Relaxed structures from a DFT study of BuPO3H2 adsorbed on bare Cu(111)

They can include metastable forms and reference structures, such as a clean host or a free molecule. Learned potentials proposed many of the starting structures, and made any amorphous part.

A slab (C4Cu108H11O3P), relaxed in r2SCAN+rVV10 with the first 54 atoms held:
127
Lattice="13.0813 0 0 -6.5407 11.3288 0 0 0 30" pbc="T T F"
Cu 2.907 0 5
Cu 7.267 0 5
Cu 11.628 0 5
Cu 0.727 1.259 5
Cu 5.087 1.259 5
Cu 9.448 1.259 5
Cu -1.454 2.518 5
Cu 2.907 2.518 5
Cu 7.267 2.518 5
Cu 0.727 3.776 5
Cu 5.087 3.776 5
Cu 9.448 3.776 5
Cu -1.454 5.035 5
Cu 2.907 5.035 5
Cu 7.267 5.035 5
Cu -3.634 6.294 5
Cu 0.727 6.294 5
Cu 5.087 6.294 5
Cu -1.454 7.553 5
Cu 2.907 7.553 5
Cu 7.267 7.553 5
Cu -3.634 8.811 5
Cu 0.727 8.811 5
Cu 5.087 8.811 5
Cu -5.814 10.07 5
Cu -1.454 10.07 5
Cu 2.907 10.07 5
Cu 1.454 0 7.056
Cu 5.814 0 7.056
Cu 10.174 0 7.056
Cu -0.727 1.259 7.056
Cu 3.634 1.259 7.056
Cu 7.994 1.259 7.056
Cu 1.454 2.518 7.056
Cu 5.814 2.518 7.056
Cu 10.174 2.518 7.056
Cu -0.727 3.776 7.056
Cu 3.634 3.776 7.056
Cu 7.994 3.776 7.056
Cu -2.907 5.035 7.056
Cu 1.454 5.035 7.056
Cu 5.814 5.035 7.056
Cu -0.727 6.294 7.056
Cu 3.634 6.294 7.056
Cu 7.994 6.294 7.056
Cu -2.907 7.553 7.056
Cu 1.454 7.553 7.056
Cu 5.814 7.553 7.056
Cu -5.087 8.811 7.056
Cu -0.727 8.811 7.056
Cu 3.634 8.811 7.056
Cu -2.907 10.07 7.056
Cu 1.454 10.07 7.056
Cu 5.814 10.07 7.056
Cu 2.172 1.244 9.099
Cu 6.514 1.245 9.119
Cu 10.897 1.246 9.1
Cu -0.008 2.506 9.1
Cu 4.358 2.489 9.129
Cu 8.717 2.502 9.091
Cu 2.173 3.767 9.095
Cu 6.533 3.765 9.096
Cu 10.895 3.763 9.099
Cu -0.007 5.024 9.1
Cu 4.349 5.023 9.095
Cu 8.716 5.021 9.098
Cu -2.188 6.282 9.099
Cu 2.17 6.285 9.099
Cu 6.532 6.281 9.101
Cu -0.008 7.541 9.102
Cu 4.35 7.541 9.099
Cu 8.712 7.535 9.097
Cu -2.192 8.796 9.095
Cu 2.172 8.801 9.101
Cu 6.532 8.797 9.098
Cu -4.369 10.052 9.095
Cu -0.009 10.054 9.088
Cu 4.351 10.058 9.101
Cu -2.183 11.324 9.127
Cu 2.179 11.319 9.085
Cu 6.532 11.314 9.099
Cu 0.704 1.239 11.139
Cu 9.439 1.238 11.138
Cu 2.867 2.513 11.122
Cu 7.277 2.507 11.112
Cu 11.614 2.498 11.14
Cu 0.707 3.762 11.141
Cu 5.078 3.78 11.122
Cu 9.442 3.757 11.139
Cu -1.467 5.016 11.138
Cu 2.891 5.022 11.136
Cu 7.264 5.02 11.136
Cu 0.714 6.278 11.14
Cu 5.072 6.283 11.136
Cu 9.437 6.275 11.14
Cu -1.466 7.526 11.144
Cu 2.892 7.536 11.14
Cu 7.257 7.535 11.138
Cu -3.647 8.786 11.138
Cu 5.074 8.793 11.136
Cu -1.453 10.02 11.122
Cu 7.248 10.045 11.142
Cu 2.897 10.051 11.149
Cu -3.677 11.294 11.12
Cu 0.741 11.293 11.098
Cu 5.074 11.309 11.14
Cu 5.079 1.238 11.242
Cu 0.718 8.794 11.15
O 4.792 1.045 13.246
H 0.425 10.791 13.454
H 7.417 2.521 13.724
H 5.223 3.783 13.693
H 7.36 5.04 13.724
H 5.177 6.307 13.749
P 5.759 1.015 14.386
O 0.193 11.102 14.355
C 6.719 2.504 14.575
C 5.861 3.77 14.59
C 6.705 5.038 14.61
C 5.85 6.295 14.614
H 6.461 7.198 14.56
H 5.183 3.754 15.449
H 7.326 2.407 15.481
H 7.372 5.027 15.478
H 5.23 6.352 15.512
H 4.312 0.234 15.777
O 5.029 0.879 15.783

A slab (C4Cu108H11O3P), relaxed in r2SCAN+rVV10 with the first 54 atoms held:
127
Lattice="13.0813 0 0 -6.5407 11.3288 0 0 0 30" pbc="T T F"
Cu 2.907 0 5
Cu 7.267 0 5
Cu 11.628 0 5
Cu 0.727 1.259 5
Cu 5.087 1.259 5
Cu 9.448 1.259 5
Cu -1.454 2.518 5
Cu 2.907 2.518 5
Cu 7.267 2.518 5
Cu 0.727 3.776 5
Cu 5.087 3.776 5
Cu 9.448 3.776 5
Cu -1.454 5.035 5
Cu 2.907 5.035 5
Cu 7.267 5.035 5
Cu -3.634 6.294 5
Cu 0.727 6.294 5
Cu 5.087 6.294 5
Cu -1.454 7.553 5
Cu 2.907 7.553 5
Cu 7.267 7.553 5
Cu -3.634 8.811 5
Cu 0.727 8.811 5
Cu 5.087 8.811 5
Cu -5.814 10.07 5
Cu -1.454 10.07 5
Cu 2.907 10.07 5
Cu 1.454 0 7.056
Cu 5.814 0 7.056
Cu 10.174 0 7.056
Cu -0.727 1.259 7.056
Cu 3.634 1.259 7.056
Cu 7.994 1.259 7.056
Cu 1.454 2.518 7.056
Cu 5.814 2.518 7.056
Cu 10.174 2.518 7.056
Cu -0.727 3.776 7.056
Cu 3.634 3.776 7.056
Cu 7.994 3.776 7.056
Cu -2.907 5.035 7.056
Cu 1.454 5.035 7.056
Cu 5.814 5.035 7.056
Cu -0.727 6.294 7.056
Cu 3.634 6.294 7.056
Cu 7.994 6.294 7.056
Cu -2.907 7.553 7.056
Cu 1.454 7.553 7.056
Cu 5.814 7.553 7.056
Cu -5.087 8.811 7.056
Cu -0.727 8.811 7.056
Cu 3.634 8.811 7.056
Cu -2.907 10.07 7.056
Cu 1.454 10.07 7.056
Cu 5.814 10.07 7.056
Cu 2.175 1.246 9.1
Cu 6.533 1.244 9.1
Cu 10.892 1.244 9.093
Cu -0.006 2.504 9.098
Cu 4.354 2.504 9.1
Cu 8.713 2.499 9.091
Cu -2.177 3.777 9.127
Cu 2.176 3.765 9.095
Cu 6.532 3.762 9.098
Cu -0.023 5.022 9.133
Cu 4.357 5.022 9.099
Cu 8.711 5.023 9.089
Cu -2.178 6.266 9.122
Cu 2.175 6.278 9.095
Cu 6.533 6.284 9.099
Cu -0.007 7.54 9.097
Cu 4.353 7.539 9.1
Cu 8.711 7.546 9.087
Cu -2.192 8.801 9.09
Cu 2.172 8.796 9.099
Cu 6.533 8.799 9.101
Cu -4.369 10.059 9.101
Cu -0.011 10.055 9.1
Cu 4.352 10.056 9.099
Cu -2.188 11.314 9.101
Cu 2.17 11.31 9.098
Cu 6.533 11.315 9.099
Cu 0.72 1.23 11.139
Cu 5.076 1.237 11.139
Cu 9.435 1.233 11.129
Cu 2.903 2.494 11.141
Cu 7.249 2.495 11.139
Cu 11.619 2.47 11.121
Cu 0.739 3.74 11.123
Cu 9.411 3.748 11.104
Cu 5.077 3.757 11.14
Cu 2.901 5.016 11.136
Cu 7.25 5.017 11.133
Cu 0.736 6.293 11.125
Cu 5.077 6.274 11.14
Cu 9.41 6.292 11.106
Cu 2.902 7.536 11.142
Cu 7.253 7.537 11.144
Cu -1.466 7.562 11.117
Cu -3.644 8.79 11.144
Cu 0.718 8.797 11.141
Cu 5.076 8.791 11.139
Cu 2.896 10.048 11.138
Cu 7.257 10.049 11.14
Cu -1.467 10.054 11.146
Cu -3.644 11.306 11.141
Cu 0.713 11.307 11.138
Cu 5.076 11.3 11.14
Cu -1.472 5.02 11.259
O -1.395 4.944 13.282
H -2.733 7.317 13.377
H 8.66 4.863 13.744
H 7.532 2.632 13.773
H 10.01 2.719 13.769
H 8.83 0.472 13.855
O -2.579 6.996 14.293
P -2.26 5.452 14.389
C 9.286 4.573 14.6
H 7.274 0.33 14.67
C 8.245 0.828 14.711
C 8.098 2.34 14.671
C 9.444 3.053 14.65
H 7.508 2.688 15.527
H 10.038 2.767 15.525
H 8.797 4.965 15.497
H 8.758 0.502 15.619
O -1.56 5.308 15.8
H -0.623 5.539 15.782

A slab (C4Cu108H11O3P), relaxed in r2SCAN+rVV10 with the first 54 atoms held:
127
Lattice="13.0813 0 0 -6.5407 11.3288 0 0 0 30" pbc="T T F"
Cu 2.907 0 5
Cu 7.267 0 5
Cu 11.628 0 5
Cu 0.727 1.259 5
Cu 5.087 1.259 5
Cu 9.448 1.259 5
Cu -1.454 2.518 5
Cu 2.907 2.518 5
Cu 7.267 2.518 5
Cu 0.727 3.776 5
Cu 5.087 3.776 5
Cu 9.448 3.776 5
Cu -1.454 5.035 5
Cu 2.907 5.035 5
Cu 7.267 5.035 5
Cu -3.634 6.294 5
Cu 0.727 6.294 5
Cu 5.087 6.294 5
Cu -1.454 7.553 5
Cu 2.907 7.553 5
Cu 7.267 7.553 5
Cu -3.634 8.811 5
Cu 0.727 8.811 5
Cu 5.087 8.811 5
Cu -5.814 10.07 5
Cu -1.454 10.07 5
Cu 2.907 10.07 5
Cu 1.454 0 7.056
Cu 5.814 0 7.056
Cu 10.174 0 7.056
Cu -0.727 1.259 7.056
Cu 3.634 1.259 7.056
Cu 7.994 1.259 7.056
Cu 1.454 2.518 7.056
Cu 5.814 2.518 7.056
Cu 10.174 2.518 7.056
Cu -0.727 3.776 7.056
Cu 3.634 3.776 7.056
Cu 7.994 3.776 7.056
Cu -2.907 5.035 7.056
Cu 1.454 5.035 7.056
Cu 5.814 5.035 7.056
Cu -0.727 6.294 7.056
Cu 3.634 6.294 7.056
Cu 7.994 6.294 7.056
Cu -2.907 7.553 7.056
Cu 1.454 7.553 7.056
Cu 5.814 7.553 7.056
Cu -5.087 8.811 7.056
Cu -0.727 8.811 7.056
Cu 3.634 8.811 7.056
Cu -2.907 10.07 7.056
Cu 1.454 10.07 7.056
Cu 5.814 10.07 7.056
Cu 2.173 1.245 9.1
Cu 6.534 1.242 9.094
Cu 10.893 1.246 9.099
Cu -0.005 2.507 9.095
Cu 4.352 2.502 9.098
Cu 8.722 2.518 9.132
Cu 2.176 3.763 9.098
Cu 6.532 3.762 9.094
Cu 10.881 3.764 9.129
Cu -0.005 5.021 9.095
Cu 4.352 5.025 9.097
Cu 8.723 5.007 9.121
Cu -2.185 6.283 9.088
Cu 2.17 6.281 9.099
Cu 6.533 6.286 9.09
Cu -0.009 7.539 9.102
Cu 4.351 7.542 9.099
Cu 8.708 7.545 9.087
Cu -2.19 8.797 9.101
Cu 2.17 8.799 9.1
Cu 6.53 8.803 9.099
Cu -4.369 10.055 9.101
Cu -0.011 10.053 9.099
Cu 4.35 10.057 9.099
Cu -2.188 11.313 9.099
Cu 2.168 11.315 9.095
Cu 6.534 11.317 9.099
Cu 0.723 1.236 11.142
Cu 5.069 1.234 11.138
Cu 9.437 1.209 11.122
Cu 2.894 2.498 11.139
Cu 7.229 2.49 11.122
Cu 11.642 2.483 11.122
Cu 0.719 3.759 11.136
Cu 5.067 3.761 11.129
Cu -1.446 5.042 11.123
Cu 2.893 5.017 11.137
Cu 7.235 5.031 11.107
Cu -3.641 6.306 11.103
Cu 0.72 6.278 11.146
Cu 5.07 6.281 11.137
Cu 2.893 7.533 11.139
Cu 7.254 7.538 11.134
Cu -3.647 8.796 11.148
Cu 0.711 8.79 11.14
Cu 5.075 8.791 11.14
Cu -1.467 10.049 11.142
Cu 2.893 10.042 11.14
Cu 7.256 10.05 11.14
Cu -3.645 11.308 11.138
Cu 0.71 11.305 11.137
Cu 5.08 11.301 11.138
Cu -1.468 7.535 11.151
Cu 9.435 3.763 11.252
O 9.558 3.582 13.267
H -2.732 6.157 13.404
H 7.319 5.593 13.716
H 6.823 3.105 13.802
H 4.965 4.745 13.756
H 4.416 2.289 13.905
O -2.937 5.858 14.317
P 9.286 4.534 14.388
C 7.571 4.97 14.587
C 4.235 2.973 14.741
H 3.189 3.281 14.689
C 6.639 3.759 14.665
C 5.171 4.17 14.67
H 4.981 4.851 15.507
H 7.483 5.612 15.469
H 6.87 3.169 15.557
H 4.38 2.41 15.666
H 10.511 3.451 15.788
O 9.667 3.919 15.795

A slab (C4Cu108H11O3P), relaxed in r2SCAN+rVV10 with the first 54 atoms held:
127
Lattice="13.0813 0 0 -6.5407 11.3288 0 0 0 30" pbc="T T F"
Cu 2.907 0 5
Cu 7.267 0 5
Cu 11.628 0 5
Cu 0.727 1.259 5
Cu 5.087 1.259 5
Cu 9.448 1.259 5
Cu -1.454 2.518 5
Cu 2.907 2.518 5
Cu 7.267 2.518 5
Cu 0.727 3.776 5
Cu 5.087 3.776 5
Cu 9.448 3.776 5
Cu -1.454 5.035 5
Cu 2.907 5.035 5
Cu 7.267 5.035 5
Cu -3.634 6.294 5
Cu 0.727 6.294 5
Cu 5.087 6.294 5
Cu -1.454 7.553 5
Cu 2.907 7.553 5
Cu 7.267 7.553 5
Cu -3.634 8.811 5
Cu 0.727 8.811 5
Cu 5.087 8.811 5
Cu -5.814 10.07 5
Cu -1.454 10.07 5
Cu 2.907 10.07 5
Cu 1.454 0 7.056
Cu 5.814 0 7.056
Cu 10.174 0 7.056
Cu -0.727 1.259 7.056
Cu 3.634 1.259 7.056
Cu 7.994 1.259 7.056
Cu 1.454 2.518 7.056
Cu 5.814 2.518 7.056
Cu 10.174 2.518 7.056
Cu -0.727 3.776 7.056
Cu 3.634 3.776 7.056
Cu 7.994 3.776 7.056
Cu -2.907 5.035 7.056
Cu 1.454 5.035 7.056
Cu 5.814 5.035 7.056
Cu -0.727 6.294 7.056
Cu 3.634 6.294 7.056
Cu 7.994 6.294 7.056
Cu -2.907 7.553 7.056
Cu 1.454 7.553 7.056
Cu 5.814 7.553 7.056
Cu -5.087 8.811 7.056
Cu -0.727 8.811 7.056
Cu 3.634 8.811 7.056
Cu -2.907 10.07 7.056
Cu 1.454 10.07 7.056
Cu 5.814 10.07 7.056
Cu 2.172 1.241 9.086
Cu 6.532 1.246 9.101
Cu 10.895 1.242 9.095
Cu 0 2.518 9.129
Cu 4.357 2.505 9.088
Cu 8.714 2.503 9.099
Cu 2.155 3.761 9.122
Cu 6.539 3.763 9.098
Cu 10.893 3.762 9.099
Cu 0.001 5.007 9.133
Cu 4.357 5.02 9.09
Cu 8.714 5.023 9.1
Cu -2.187 6.283 9.095
Cu 2.171 6.283 9.093
Cu 6.535 6.28 9.099
Cu -0.011 7.541 9.095
Cu 4.354 7.538 9.1
Cu 8.714 7.54 9.1
Cu -2.191 8.802 9.1
Cu 2.171 8.8 9.098
Cu 6.533 8.799 9.101
Cu -4.37 10.057 9.1
Cu -0.009 10.058 9.099
Cu 4.35 10.053 9.099
Cu -2.188 11.316 9.101
Cu 2.172 11.316 9.099
Cu 6.528 11.312 9.091
Cu 0.723 1.208 11.113
Cu 5.08 1.236 11.145
Cu 9.431 1.234 11.141
Cu 2.918 2.472 11.106
Cu 7.255 2.497 11.14
Cu 11.593 2.485 11.123
Cu 5.08 3.752 11.129
Cu 9.428 3.755 11.139
Cu -1.491 5.026 11.123
Cu 2.917 5.029 11.105
Cu 7.255 5.014 11.14
Cu 0.719 6.303 11.123
Cu 5.084 6.274 11.14
Cu 9.429 6.278 11.141
Cu -1.468 7.538 11.136
Cu 2.898 7.541 11.133
Cu 7.255 7.534 11.139
Cu -3.647 8.794 11.14
Cu 0.714 8.8 11.141
Cu 5.077 8.793 11.14
Cu 7.255 10.045 11.146
Cu -1.467 10.052 11.139
Cu 2.895 10.052 11.139
Cu -3.646 11.307 11.147
Cu 0.715 11.309 11.138
Cu 5.075 11.305 11.138
Cu 0.723 3.753 11.26
O 0.644 3.795 13.282
H 1.94 1.391 13.372
H 3.673 3.801 13.746
H 2.369 5.974 13.768
H 4.846 6.012 13.775
H 3.591 8.197 13.861
O 1.78 1.712 14.288
P 1.497 3.262 14.388
C 3.052 4.106 14.601
C 2.926 5.628 14.65
C 4.287 6.314 14.673
C 4.169 7.829 14.717
H 5.149 8.308 14.678
H 3.531 3.703 15.499
H 2.338 5.926 15.524
H 4.87 5.952 15.528
H 3.661 8.162 15.625
H -0.143 3.209 15.778
O 0.799 3.417 15.799

A slab (C4Cu108H11O3P), relaxed in rev-vdW-DF2 with the first 54 atoms held:
127
Lattice="13.2553 0 0 -6.6277 11.4794 0 0 0 30.399" pbc="T T F"
Cu 2.946 0 5.066
Cu 7.364 0 5.066
Cu 11.783 0 5.066
Cu 0.737 1.276 5.066
Cu 5.155 1.276 5.066
Cu 9.574 1.276 5.066
Cu -1.473 2.551 5.066
Cu 2.946 2.551 5.066
Cu 7.364 2.551 5.066
Cu 0.737 3.826 5.066
Cu 5.155 3.826 5.066
Cu 9.574 3.826 5.066
Cu -1.473 5.102 5.066
Cu 2.946 5.102 5.066
Cu 7.364 5.102 5.066
Cu -3.682 6.378 5.066
Cu 0.737 6.378 5.066
Cu 5.155 6.378 5.066
Cu -1.473 7.654 5.066
Cu 2.946 7.654 5.066
Cu 7.364 7.654 5.066
Cu -3.682 8.928 5.066
Cu 0.737 8.928 5.066
Cu 5.155 8.928 5.066
Cu -5.891 10.204 5.066
Cu -1.473 10.204 5.066
Cu 2.946 10.204 5.066
Cu 1.473 0 7.15
Cu 5.891 0 7.15
Cu 10.309 0 7.15
Cu -0.737 1.276 7.15
Cu 3.682 1.276 7.15
Cu 8.1 1.276 7.15
Cu 1.473 2.551 7.15
Cu 5.891 2.551 7.15
Cu 10.309 2.551 7.15
Cu -0.737 3.826 7.15
Cu 3.682 3.826 7.15
Cu 8.1 3.826 7.15
Cu -2.946 5.102 7.15
Cu 1.473 5.102 7.15
Cu 5.891 5.102 7.15
Cu -0.737 6.378 7.15
Cu 3.682 6.378 7.15
Cu 8.1 6.378 7.15
Cu -2.946 7.654 7.15
Cu 1.473 7.654 7.15
Cu 5.891 7.654 7.15
Cu -5.155 8.928 7.15
Cu -0.737 8.928 7.15
Cu 3.682 8.928 7.15
Cu -2.946 10.204 7.15
Cu 1.473 10.204 7.15
Cu 5.891 10.204 7.15
Cu 2.198 1.254 9.204
Cu 6.617 1.258 9.22
Cu 11.037 1.254 9.213
Cu 4.413 2.534 9.207
Cu 8.827 2.532 9.219
Cu 2.181 3.807 9.241
Cu 6.623 3.809 9.217
Cu 11.036 3.808 9.217
Cu 4.413 5.082 9.208
Cu 8.828 5.085 9.219
Cu -2.219 6.363 9.214
Cu 2.198 6.362 9.211
Cu 6.62 6.36 9.218
Cu -0.014 7.637 9.214
Cu 4.41 7.635 9.218
Cu 8.827 7.636 9.219
Cu -2.222 8.915 9.219
Cu 2.197 8.913 9.217
Cu 6.618 8.912 9.22
Cu -4.43 10.187 9.22
Cu -0.012 10.187 9.218
Cu 4.406 10.184 9.218
Cu -2.22 11.463 9.22
Cu 2.199 11.462 9.218
Cu 6.612 11.459 9.21
Cu -0.002 2.548 9.25
Cu -0.002 5.069 9.253
Cu 2.953 5.09 11.249
Cu 0.729 1.219 11.262
Cu 5.144 1.246 11.294
Cu 9.552 1.244 11.291
Cu 2.952 2.5 11.253
Cu 7.348 2.524 11.29
Cu 11.744 2.512 11.271
Cu 5.142 3.797 11.28
Cu 9.55 3.799 11.289
Cu -1.514 5.087 11.271
Cu 7.347 5.074 11.29
Cu 0.726 6.38 11.271
Cu 5.147 6.351 11.288
Cu 9.551 6.355 11.29
Cu -1.491 7.632 11.286
Cu 2.933 7.634 11.281
Cu 7.347 7.627 11.288
Cu -3.699 8.905 11.289
Cu 0.719 8.911 11.291
Cu 5.14 8.902 11.288
Cu -1.491 10.179 11.289
Cu 2.93 10.178 11.289
Cu 7.348 10.171 11.295
Cu 5.139 11.449 11.287
Cu -3.699 11.453 11.298
Cu 0.72 11.453 11.288
Cu 0.729 3.797 11.414
H 1.966 1.473 13.538
O 0.645 3.867 13.471
H 3.688 3.942 13.943
H 2.356 6.105 14.006
H 4.85 6.171 14.05
H 3.584 8.357 14.154
O 1.837 1.786 14.472
P 1.515 3.344 14.583
C 3.061 4.222 14.812
C 2.911 5.746 14.892
C 4.268 6.449 14.95
C 4.137 7.967 15.025
H 5.123 8.454 15.035
H 3.552 3.807 15.707
H 2.305 6.018 15.773
H 4.844 6.073 15.815
H 3.593 8.277 15.931
H -0.126 3.211 15.997
O 0.812 3.473 16.012

A slab (C4Cu108H11O3P), relaxed in vdW-DF2 with the first 54 atoms held:
127
Lattice="13.7917 0 0 -6.8958 11.9439 0 0 0 31.629" pbc="T T F"
Cu 3.065 0 5.271
Cu 7.662 0 5.271
Cu 12.259 0 5.271
Cu 0.766 1.327 5.271
Cu 5.363 1.327 5.271
Cu 9.961 1.327 5.271
Cu -1.533 2.655 5.271
Cu 3.065 2.655 5.271
Cu 7.662 2.655 5.271
Cu 0.767 3.981 5.271
Cu 5.363 3.981 5.271
Cu 9.961 3.981 5.271
Cu -1.533 5.308 5.271
Cu 3.065 5.308 5.271
Cu 7.662 5.308 5.271
Cu -3.831 6.636 5.271
Cu 0.766 6.636 5.271
Cu 5.363 6.636 5.271
Cu -1.533 7.963 5.271
Cu 3.065 7.963 5.271
Cu 7.662 7.963 5.271
Cu -3.831 9.289 5.271
Cu 0.767 9.289 5.271
Cu 5.363 9.289 5.271
Cu -6.13 10.617 5.271
Cu -1.533 10.617 5.271
Cu 3.065 10.617 5.271
Cu 1.533 0 7.439
Cu 6.13 0 7.439
Cu 10.726 0 7.439
Cu -0.766 1.327 7.439
Cu 3.831 1.327 7.439
Cu 8.428 1.327 7.439
Cu 1.533 2.655 7.439
Cu 6.13 2.655 7.439
Cu 10.726 2.655 7.439
Cu -0.766 3.981 7.439
Cu 3.831 3.981 7.439
Cu 8.428 3.981 7.439
Cu -3.065 5.308 7.439
Cu 1.533 5.308 7.439
Cu 6.13 5.308 7.439
Cu -0.767 6.636 7.439
Cu 3.831 6.636 7.439
Cu 8.428 6.636 7.439
Cu -3.065 7.963 7.439
Cu 1.533 7.963 7.439
Cu 6.13 7.963 7.439
Cu -5.363 9.289 7.439
Cu -0.767 9.289 7.439
Cu 3.831 9.289 7.439
Cu -3.065 10.617 7.439
Cu 1.533 10.617 7.439
Cu 6.13 10.617 7.439
Cu 2.282 1.295 9.573
Cu 6.88 1.3 9.589
Cu 11.479 1.295 9.582
Cu -0.007 2.643 9.628
Cu 4.587 2.628 9.575
Cu 9.18 2.625 9.589
Cu 2.261 3.951 9.616
Cu 6.886 3.954 9.588
Cu 11.478 3.953 9.586
Cu -0.007 5.263 9.629
Cu 4.588 5.279 9.574
Cu 9.18 5.282 9.588
Cu -2.313 6.612 9.582
Cu 2.281 6.611 9.578
Cu 6.883 6.608 9.588
Cu -0.02 7.938 9.582
Cu 4.583 7.935 9.587
Cu 9.179 7.936 9.589
Cu -2.317 9.266 9.589
Cu 2.281 9.265 9.587
Cu 6.881 9.263 9.59
Cu -4.614 10.59 9.591
Cu -0.018 10.591 9.589
Cu 4.58 10.587 9.59
Cu -2.316 11.918 9.59
Cu 2.283 11.917 9.589
Cu 6.874 11.914 9.578
Cu 0.754 1.25 11.723
Cu 3.067 2.586 11.707
Cu 12.209 2.599 11.729
Cu 5.341 3.938 11.742
Cu -1.587 5.282 11.727
Cu 3.07 5.286 11.698
Cu 0.748 6.631 11.724
Cu 5.349 6.595 11.748
Cu -1.559 7.927 11.747
Cu 3.046 7.93 11.742
Cu -1.559 10.577 11.75
Cu 0.743 11.903 11.749
Cu 5.34 11.9 11.75
Cu 5.347 1.283 11.753
Cu 9.931 1.281 11.752
Cu 7.637 2.614 11.751
Cu 9.929 3.94 11.751
Cu 7.637 5.266 11.752
Cu 9.928 6.6 11.75
Cu 7.637 7.922 11.751
Cu 5.341 9.248 11.751
Cu -3.856 9.251 11.75
Cu 0.741 9.259 11.752
Cu 3.042 10.577 11.751
Cu 7.638 10.568 11.757
Cu -3.856 11.901 11.762
Cu 0.75 3.94 11.883
O 0.673 4.031 14.07
H 1.816 1.572 14.269
H 3.714 4.047 14.662
H 2.467 6.27 14.682
H 4.973 6.253 14.79
H 3.797 8.492 14.839
O 1.772 1.933 15.181
P 1.485 3.526 15.233
C 3.078 4.353 15.5
C 2.985 5.897 15.572
C 4.379 6.554 15.662
C 4.302 8.091 15.723
H 5.3 8.534 15.763
H 3.518 3.934 16.41
H 2.38 6.188 16.437
H 4.906 6.173 16.544
H -0.19 3.486 16.643
H 3.748 8.424 16.605
O 0.754 3.716 16.662
